Relaxed surfaces of Hf6B14Ta2PbSn (P3m1)

Miller indices refer to the conventional cell with roughly a = 3.1 Å, c = 31.9 Å. A slab's termination, or an adsorbate's site, needn't be the most stable one. Unless it was free, the lattice is the bulk crystal's, which may come from another functional.

A (01-13) slab (56 B, 24 Hf, 4 Pb, 4 Sn and 8 Ta atoms), relaxed in r2SCAN with the first 35 atoms held:
96
Lattice="3.1491 0 0 -1.5746 33.1939 0 0 0 25.5017" pbc="T T F"
Ta 0 3.308 10.896
Hf 1.575 13.962 11
Hf 0 24.431 11.152
B 1.575 5.112 11.375
B 0 8.687 11.404
Sn 0 30.65 11.446
B 0 15.863 11.455
B 1.575 19.441 11.483
Hf 0 0.116 11.708
Hf 1.575 10.589 11.858
Ta 0 21.245 11.962
B 1.575 1.932 12.184
B 0 5.336 12.256
B 0 12.499 12.31
B 1.575 16.088 12.336
Pb 0 27.459 12.258
B 1.575 23.065 12.437
Hf 1.575 7.218 12.715
Hf 0 18.005 12.786
B 0 2.163 13.063
B 0 9.136 13.166
B 1.575 12.724 13.191
B 1.575 19.887 13.246
B 0 23.29 13.318
Ta 1.575 3.98 13.539
Hf 0 14.634 13.643
Hf 1.575 25.103 13.795
B 0 5.785 14.018
B 1.575 9.36 14.047
B 1.575 16.535 14.098
B 0 20.113 14.126
Sn 1.575 31.322 14.089
Hf 1.575 0.788 14.351
Hf 0 11.261 14.501
Ta 1.575 21.917 14.605
Hf 0 16.745 7.614
B 0 1.019 7.886
B 1.575 11.544 8.031
B 1.575 18.479 8.044
B 0 7.859 8.208
B 0 21.873 8.21
Ta 1.575 2.615 8.381
Hf 0 13.249 8.358
Hf 1.575 23.507 8.445
B 1.575 8.011 8.678
B 0 4.356 8.783
B 1.575 15.215 8.805
B 0 18.807 8.753
Sn 1.575 29.979 8.799
Hf 0 32.761 8.839
Hf 0 10.062 9.108
Pb 1.575 26.526 9.099
Ta 1.575 20.593 9.317
B 1.575 4.696 9.507
B 0 1.267 9.6
B 1.575 11.877 9.73
B 0 15.431 9.675
B 0 22.372 9.872
Hf 0 6.482 10.074
Hf 1.575 17.312 10.196
B 1.575 1.502 10.449
B 1.575 8.485 10.494
B 0 12.086 10.578
B 0 19.223 10.607
B 1.575 22.622 10.715
B 0 2.599 14.791
B 1.575 5.997 14.897
B 1.575 13.137 14.924
B 0 16.737 15.008
B 0 23.728 15.056
Hf 0 7.912 15.306
Pb 1.575 28.114 15.271
Hf 1.575 18.736 15.427
B 1.575 2.85 15.633
B 1.575 9.792 15.826
B 0 13.345 15.772
B 1.575 23.935 15.907
B 0 20.524 15.994
Ta 0 4.627 16.188
Hf 1.575 15.161 16.395
B 0 10.008 16.696
B 1.575 20.857 16.713
Hf 0 25.612 16.678
B 1.575 6.416 16.75
B 0 17.211 16.822
Hf 0 1.685 17.055
Hf 1.575 11.973 17.143
Ta 0 22.596 17.122
Sn 0 32.248 17.099
B 1.575 3.349 17.292
B 1.575 17.361 17.294
B 0 6.745 17.459
B 0 13.678 17.472
B 1.575 24.198 17.627
Hf 1.575 8.479 17.89
Pb 0 29.248 17.942
